Relaxed surfaces of Si2BP (I-42d)

Miller indices refer to the conventional cell with roughly a = 5.0 Å, c = 9.8 Å. A slab's termination, or an adsorbate's site, needn't be the most stable one. Unless it was free, the lattice is the bulk crystal's, which may come from another functional.

A (112) slab (8 B, 8 P and 16 Si atoms), relaxed in r2SCAN with the first 16 atoms held:
32
Lattice="6.0538 0 0 0 7.0234 0 0 0 23.1563" pbc="T T F"
Si 4.102 3.34 9.72
Si 1.075 5.439 9.72
Si 3.903 0.172 10
Si 0.876 1.584 10
B 1.98 0 10.575
B 5.006 1.756 10.575
P 1.98 3.512 10.575
P 5.006 5.268 10.575
Si 5.092 1.927 12.581
Si 2.065 6.852 12.581
Si 1.866 3.683 12.86
Si 4.893 5.096 12.86
P 5.996 0 13.436
P 2.969 1.756 13.436
B 5.996 3.512 13.436
B 2.969 5.268 13.436
Si 3.088 1.913 6.738
Si 0.061 6.866 6.738
Si 5.961 3.666 7.475
Si 2.934 5.113 7.475
P 4.032 0.031 7.713
P 1.005 1.725 7.713
B 4.028 3.492 7.658
B 1.001 5.288 7.658
Si 6.014 3.469 15.494
Si 2.987 5.31 15.494
Si 5.98 0.036 15.749
Si 2.954 1.72 15.749
B 0.945 1.767 15.871
B 3.972 7.013 15.871
P 4.005 3.547 16.546
P 0.978 5.232 16.546

A (101) slab (12 B, 12 P and 24 Si atoms), relaxed in r2SCAN:
48
Lattice="4.9663 0 0 0 11.0421 0 0 0 27.0269" pbc="T T F"
P 2.605 6.689 7.26
P 4.209 1.657 7.536
Si 1.715 8.783 7.522
Si 1.638 4.816 8.247
Si 3.543 10.478 8.211
B 2.655 2.997 8.467
B 4.95 8.959 8.475
Si 4.09 7.146 8.911
Si 1.214 1.612 8.983
B 0.118 5.422 9.507
B 2.301 0.005 9.68
Si 3.774 3.919 9.962
Si 1.194 9.473 10.062
P 2.545 7.68 10.693
P 4.948 2.173 10.793
Si 1.038 6.038 11.248
Si 3.398 0.552 11.281
P 2.488 4.374 11.822
P 4.878 9.896 11.887
Si 1.238 2.611 12.636
Si 3.679 8.115 12.633
B 4.945 6.578 12.919
B 2.459 1.046 12.976
Si 3.943 4.919 13.5
Si 1.46 10.433 13.527
B 4.943 3.264 14.051
B 2.462 8.773 14.108
Si 3.721 1.698 14.391
Si 1.196 7.237 14.394
P 2.395 5.456 15.14
P 0.005 10.978 15.205
Si 0.915 3.758 15.746
Si 3.521 9.313 15.779
P 2.465 2.137 16.233
P 0.062 7.672 16.334
Si 3.677 5.879 16.965
Si 1.291 0.391 17.065
B 4.784 4.305 17.347
B 2.601 9.93 17.52
Si 3.697 2.698 18.044
Si 1.607 8.206 18.116
B 0.172 1.313 18.56
B 2.467 6.393 18.552
Si 1.06 4.874 18.816
Si 4.121 10.536 18.78
P 1.726 2.653 19.491
Si 4.198 6.569 19.505
P 0.122 8.663 19.767

A (001) slab (6 B, 6 P and 12 Si atoms), relaxed in r2SCAN with the first 8 atoms held:
24
Lattice="4.9663 0 0 0 4.9663 0 0 0 27.2806" pbc="T T F"
Si 3.725 1.484 11.791
Si 1.242 3.482 11.791
P 0 0 13.024
B 2.483 2.483 13.024
Si 1.484 1.242 14.257
Si 3.482 3.725 14.257
B 2.483 0 15.489
P 0 2.483 15.489
Si 3.558 0.816 6.742
Si 1.732 4.438 7.352
P 2.526 2.439 8.04
B 4.949 0.015 8.075
Si 0.978 1.303 9.324
Si 4.01 3.693 9.312
P 2.489 0.002 10.52
B 4.959 2.485 10.589
Si 3.739 0.998 16.668
Si 1.24 3.961 16.779
B 4.922 0.076 17.974
P 2.583 2.419 17.958
Si 1.118 1.185 19.241
Si 3.891 3.809 19.239
B 0.671 3.061 19.97
P 1.981 4.381 20.485

A (110) slab (6 B, 6 P and 12 Si atoms), relaxed in r2SCAN:
24
Lattice="6.0538 0 0 -1.9796 5.7209 0 0 0 22.8424" pbc="T T F"
P 1.179 5.718 6.827
B 4.939 2.896 7.159
Si -0.77 4.748 7.293
Si 3.194 2.155 7.496
Si 0.093 2.28 8.55
P 6.006 0.035 8.817
B 1.956 2.911 8.79
Si 1.877 4.918 8.898
Si 2.902 2.035 10.382
B 2.991 0.026 10.518
P 5.031 2.878 10.527
Si -0.905 5.158 10.745
Si 2.122 5.158 12.097
B 6.018 0.026 12.324
P 2.004 2.878 12.315
Si -0.125 2.035 12.461
Si -1.15 4.918 13.945
P 2.979 0.035 14.025
B 4.983 2.911 14.052
Si 3.12 2.28 14.292
Si 0.167 2.155 15.346
Si 2.257 4.748 15.549
B 1.913 2.896 15.683
P -1.848 5.718 16.015

A (100) slab (10 B, 10 P and 20 Si atoms), relaxed in r2SCAN:
40
Lattice="4.9663 0 0 0 9.8622 0 0 0 26.1357" pbc="T T F"
Si 2.987 1.235 7.503
Si 1.352 9.33 7.459
P 2.391 7.428 7.934
P 0.579 4.256 8.007
B 4.634 0.184 8.173
B 2.085 2.861 8.259
Si 1.133 1.25 9.233
Si 3.627 3.758 9.285
Si 3.845 8.529 9.298
Si 1.256 6.02 9.428
B 0.002 7.302 10.478
B 2.565 4.954 10.556
P 2.454 9.81 10.633
P 4.884 2.452 10.695
Si 3.743 6.153 11.576
Si 1.519 3.708 11.8
Si 0.979 8.532 11.784
Si 3.707 1.155 12.134
B 2.483 2.457 13.068
P 0 4.926 13.068
P 2.483 7.354 13.068
B 0 9.746 13.068
Si 1.26 1.155 14.002
Si 3.448 3.708 14.336
Si 3.987 8.532 14.352
Si 1.223 6.153 14.559
P 0.082 2.452 15.441
P 2.512 9.81 15.503
B 2.401 4.954 15.58
B 4.965 7.302 15.658
Si 3.711 6.02 16.708
Si 1.121 8.529 16.838
Si 3.833 1.25 16.903
Si 1.34 3.758 16.851
B 2.882 2.861 17.877
B 0.333 0.184 17.963
P 4.387 4.256 18.128
P 2.575 7.428 18.201
Si 1.979 1.235 18.633
Si 3.615 9.33 18.677

A (114) slab (12 B, 12 P and 24 Si atoms), relaxed in r2SCAN with the first 16 atoms held:
48
Lattice="7.0234 0 0 3.5117 8.5816 0 0 0 25.0155" pbc="T T F"
Si 3.683 7.993 10.896
P 3.512 5.708 10.994
B 7.023 5.708 10.994
Si 6.852 7.713 11.093
Si 5.096 2.266 11.905
B 5.268 8.561 12.003
P 8.779 8.561 12.003
Si 1.927 1.985 12.102
Si 7.195 5.119 12.914
B 3.512 2.833 13.012
P 7.023 2.833 13.012
Si 3.34 4.838 13.111
Si 5.096 7.973 13.923
P 5.268 5.687 14.021
B 8.779 5.687 14.021
Si 8.951 7.692 14.12
P 7.8 2.809 6.983
Si 3.269 4.876 7.098
B 2.673 3.067 7.349
Si 7.255 4.882 7.485
Si 5.086 8.023 7.648
P 5.229 5.689 7.938
B 8.82 5.916 7.924
Si 8.946 7.77 8.423
B 0.069 0.027 8.949
Si 3.625 2.262 8.893
Si 6.937 2.023 9.029
P 6.939 8.571 8.957
B 5.285 2.83 9.919
Si 8.596 5.153 9.902
P 1.757 2.868 10.054
Si 5.448 4.832 10.066
Si 3.634 2.238 14.92
P 7.015 8.51 15.046
B 10.524 8.557 15.011
Si 6.855 1.974 15.151
B 5.259 2.83 16.033
Si 8.764 5.091 15.97
P 1.755 2.823 16.102
Si 5.291 4.844 16.181
B 7.026 5.752 16.653
Si 3.62 7.933 16.932
P 3.503 5.674 17.301
Si 6.972 7.654 17.256
Si 4.538 1.824 17.546
B 1.819 0.11 17.657
Si 2.278 1.954 18.159
P 8.846 8.488 18.279

A (111) slab (14 B, 14 P and 28 Si atoms), relaxed in r2SCAN with the first 21 atoms held:
56
Lattice="7.0234 0 0 -3.5117 10.4688 0 0 0 25.0469" pbc="T T F"
Si -1.584 8.072 10.491
B 0 9.291 10.743
P 3.512 9.291 10.743
Si 3.683 5.275 10.995
Si -0.172 5.16 11.319
B -1.756 6.379 11.57
P 1.756 6.379 11.57
Si 1.584 2.364 11.822
Si 5.439 2.249 12.146
B 0 3.467 12.398
P 3.512 3.467 12.398
Si 0.172 9.921 12.649
Si 3.34 9.806 12.973
P 1.756 0.556 13.225
B 5.268 0.556 13.225
Si -1.927 7.009 13.476
Si 1.927 6.894 13.8
P 0 8.113 14.052
B 3.512 8.113 14.052
Si 0.172 4.097 14.304
Si 3.34 3.982 14.627
P 3.581 0.175 7.337
Si -1.839 9.494 7.445
Si 0.182 6.254 7.482
Si 1.843 9.276 7.556
B 3.481 10.281 7.659
P -1.696 7.415 8.205
B 1.669 7.456 8.195
Si 3.309 6.414 8.334
Si 5.107 3.486 8.413
B 3.515 4.612 9.04
P -0.035 4.619 9.082
Si 1.9 3.499 9.155
Si 0.14 0.727 9.37
Si 3.38 0.495 9.626
B 1.789 1.708 9.919
P 5.245 1.798 9.943
Si 1.585 8.186 10.159
P -1.748 5.231 14.918
B 1.76 5.197 14.885
Si 5.077 1.081 15.161
Si 1.903 1.077 15.433
P -0.023 2.235 15.68
B 3.495 2.224 15.675
Si 3.55 8.683 16.016
B -1.754 9.692 16.131
Si -0.027 8.7 16.289
Si 1.747 5.809 16.845
P 1.792 9.955 16.755
B 0.027 6.821 16.992
Si -1.718 5.864 17.228
Si 3.612 3.163 17.378
Si -0.084 3.282 17.632
P 3.467 7.101 17.627
B 5.239 4.037 17.922
P 1.834 4.088 18.412

A (213) slab (12 B, 12 P and 24 Si atoms), relaxed in r2SCAN with the first 18 atoms held:
48
Lattice="6.0538 0 0 2.0371 10.9165 0 0 0 24.8123" pbc="T T F"
Si 5.94 2.956 10.541
P 0.99 0.945 10.591
Si 2.913 4.319 10.911
B 4.017 2.639 11.051
Si 6.139 6.087 11.101
B 0.99 4.334 11.511
Si 3.112 8.113 11.651
P 4.017 6.028 11.971
P 7.044 7.723 12.431
Si 5.94 9.734 12.381
Si 0.876 0.181 12.751
Si 4.102 1.948 12.942
B 4.017 9.417 12.891
B 5.006 0.195 13.351
Si 1.075 3.974 13.492
P 1.98 1.89 13.812
Si 3.903 5.595 14.221
P 5.006 3.584 14.272
Si 4.254 10.595 7.448
Si 5.137 1.461 7.519
B 2.359 10.914 7.541
Si 2.19 3.221 7.614
B 3.19 1.452 7.769
Si 5.149 5.51 7.777
P 6.085 3.385 8.266
P 3.077 5.022 8.721
Si 4.87 8.631 8.936
Si 1.882 6.99 8.965
B 5.988 6.845 9.087
Si 2.085 10.144 9.306
B 3.018 8.415 9.685
Si 3.145 1.315 9.822
P 6.026 10.139 10.185
Si 6.987 6.964 14.555
B 1.975 5.27 14.683
Si 4.131 8.823 14.804
B 5.077 7.07 15.084
Si 7.002 10.709 15.416
P 2.099 8.473 15.805
Si 1.89 1.445 16.083
B 5.943 1.315 16.244
P 4.98 10.327 16.362
Si 4.872 3.007 16.508
B 2.869 3.118 16.693
Si 1.862 4.874 16.667
Si 4.672 6.35 16.812
P 2.642 6.933 17.572
P 5.854 4.681 17.736

A (211) slab (10 B, 10 P and 20 Si atoms), relaxed in r2SCAN with the first 16 atoms held:
40
Lattice="6.0538 0 0 -0.0575 9.2722 0 0 0 24.0711" pbc="T T F"
Si 4.921 2.709 10.051
P 5.996 7.942 10.11
Si 3.874 8.798 10.275
B 5.006 4.63 10.652
Si 3.083 5.227 10.711
B 4.017 1.317 11.193
Si 2.093 1.785 11.57
P 2.969 7.277 11.735
Si 0.847 8.003 12.218
P 1.98 3.965 12.277
Si 5.911 4.821 12.442
B 0.99 0.652 12.819
Si 5.12 1.25 12.878
B 5.996 6.612 13.36
Si 4.073 7.08 13.737
P 5.006 3.3 13.902
P 5.174 6.651 7.329
B 5.582 8.555 7.368
Si 4.095 0.424 7.453
P 4.235 2.666 7.765
Si 3.124 6.745 8.184
Si 2.31 3.446 8.492
B 2.821 8.62 8.53
Si 0.981 9.152 8.538
B 1.989 5.312 8.951
Si 0.025 5.8 9.314
P 0.974 1.963 9.524
Si 2.898 4.005 14.427
P 3.936 9.262 14.382
Si 1.847 0.797 14.643
B 2.95 5.937 15.024
Si 1.022 6.568 15.104
B 1.884 2.632 15.52
Si 6.027 3.129 15.965
P 1.14 8.554 16.217
Si 4.27 6.516 16.382
Si 5.016 9.007 16.373
B 4.749 1.706 16.738
P 0.031 5.31 16.825
Si 3.023 2.352 17.136

A (101) slab (12 B, 12 P and 24 Si atoms), relaxed in r2SCAN with the first 20 atoms held:
48
Lattice="6.0538 0 0 -1.9796 9.0586 0 0 0 27.5814" pbc="T T F"
Si 1.075 1.144 11.296
Si 3.112 5.673 11.296
P 5.006 0.471 11.85
P 0.99 5 11.85
Si 3.903 2.329 12.621
Si -0.114 6.858 12.621
B 1.98 1.832 12.959
B 4.017 6.362 12.959
Si 0.876 3.424 13.513
Si 2.913 7.953 13.513
B 5.006 3.194 14.068
B 0.99 7.723 14.068
Si 2.065 0.433 14.406
Si 4.102 4.962 14.406
P 5.996 0.026 15.177
P 1.98 4.555 15.177
Si 5.092 2.06 15.731
Si 1.075 6.589 15.731
P 2.969 1.387 16.286
P -1.047 5.917 16.286
P -1.087 8.525 7.217
Si 1.128 8.545 7.538
Si 1.737 6.41 8.175
Si -0.039 1.126 8.39
B 4.066 0.936 8.477
B 0.094 5.575 8.712
Si -1.18 7.049 8.978
Si 2.931 2.343 9.253
B 1.002 2.294 9.583
B 3.048 6.795 9.655
Si 0.103 4.053 9.94
Si 2.093 8.515 9.988
P 4.03 3.638 10.717
P -0.05 8.158 10.721
Si 3.894 7.752 17.024
Si 1.824 3.245 17.091
B 1.984 7.265 17.333
B -0.112 2.758 17.455
Si 0.996 8.864 17.936
Si 4.888 4.396 18.049
B 2.907 4.406 18.297
B -0.915 8.703 18.427
Si -0.146 1.152 18.617
Si 1.911 6.023 18.917
Si -1.303 7.284 19.671
P 4.136 0.478 19.833
P -0.134 5.413 19.838
P 2.746 7.472 20.584
